Relaxed structures from a DFT study of HCOO adsorbed on Ir(111) precovered with 13.6 F per nm²

They can include metastable forms and reference structures, such as a clean host or a free molecule. Learned potentials proposed many of the starting structures, and made any amorphous part.

A slab (CF14HIr96O2), relaxed in rev-vdW-DF2 with the first 64 atoms held:
114
Lattice="10.9144 0 0 -5.4572 9.4522 0 0 0 27.5" pbc="T T F"
Ir 1.364 0.788 6
Ir 4.093 0.788 6
Ir 6.822 0.788 6
Ir 9.55 0.788 6
Ir 0 3.151 6
Ir 2.729 3.151 6
Ir 5.457 3.151 6
Ir 8.186 3.151 6
Ir -1.364 5.514 6
Ir 1.364 5.514 6
Ir 4.093 5.514 6
Ir 6.822 5.514 6
Ir -2.729 7.877 6
Ir 0 7.877 6
Ir 2.729 7.877 6
Ir 5.457 7.877 6
Ir 0 0 8.228
Ir 2.729 0 8.228
Ir 5.457 0 8.228
Ir 8.186 0 8.228
Ir -1.364 2.363 8.228
Ir 1.364 2.363 8.228
Ir 4.093 2.363 8.228
Ir 6.822 2.363 8.228
Ir -2.729 4.726 8.228
Ir 0 4.726 8.228
Ir 2.729 4.726 8.228
Ir 5.457 4.726 8.228
Ir -4.093 7.089 8.228
Ir -1.364 7.089 8.228
Ir 1.364 7.089 8.228
Ir 4.093 7.089 8.228
Ir 0 1.575 10.456
Ir 2.729 1.575 10.456
Ir 5.457 1.575 10.456
Ir 8.186 1.575 10.456
Ir -1.364 3.938 10.456
Ir 1.364 3.938 10.456
Ir 4.093 3.938 10.456
Ir 6.822 3.938 10.456
Ir -2.729 6.301 10.456
Ir 0 6.301 10.456
Ir 2.729 6.301 10.456
Ir 5.457 6.301 10.456
Ir -4.093 8.665 10.456
Ir -1.364 8.665 10.456
Ir 1.364 8.665 10.456
Ir 4.093 8.665 10.456
Ir 1.364 0.788 12.684
Ir 4.093 0.788 12.684
Ir 6.822 0.788 12.684
Ir 9.55 0.788 12.684
Ir 0 3.151 12.684
Ir 2.729 3.151 12.684
Ir 5.457 3.151 12.684
Ir 8.186 3.151 12.684
Ir -1.364 5.514 12.684
Ir 1.364 5.514 12.684
Ir 4.093 5.514 12.684
Ir 6.822 5.514 12.684
Ir -2.729 7.877 12.684
Ir 0 7.877 12.684
Ir 2.729 7.877 12.684
Ir 5.457 7.877 12.684
Ir -1.361 2.358 14.941
Ir 1.369 2.354 14.938
Ir 4.102 2.356 14.937
Ir 6.824 2.36 14.943
Ir -2.723 4.723 14.941
Ir 0.001 4.723 14.938
Ir 2.721 4.715 14.919
Ir 5.466 4.723 14.932
Ir -4.08 7.089 14.938
Ir -1.354 7.088 14.944
Ir 1.368 7.09 14.938
Ir 4.103 7.087 14.933
Ir -5.45 9.448 14.941
Ir 2.735 9.445 14.943
Ir -2.718 9.451 14.944
Ir 0.01 9.451 14.948
Ir 0.005 1.565 17.087
Ir 2.742 1.581 17.092
Ir 5.458 1.584 17.096
Ir 8.188 1.569 17.091
Ir -1.364 3.934 17.087
Ir 1.357 3.926 17.08
Ir 6.818 3.936 17.09
Ir 4.088 3.955 17.093
Ir -2.713 6.299 17.089
Ir 0.021 6.296 17.09
Ir 2.75 6.276 17.093
Ir 5.48 6.304 17.077
Ir 1.382 8.647 17.096
Ir 4.098 8.649 17.091
Ir -4.079 8.665 17.089
Ir -1.35 8.662 17.095
F 0.001 1.555 18.978
F 2.746 1.589 18.988
F 5.454 1.591 18.99
F 8.19 1.566 18.983
F -1.369 3.929 18.978
F 1.299 3.887 18.989
F 6.815 3.941 18.987
F -2.699 6.296 18.98
F 0.032 6.288 18.987
F 5.544 6.337 18.987
F 1.39 8.635 18.99
F 4.104 8.637 18.987
F -4.07 8.672 18.98
F -1.344 8.661 18.986
O 3.989 4.124 19.115
O 2.851 6.101 19.114
C 3.423 5.114 19.679
H 3.429 5.118 20.779
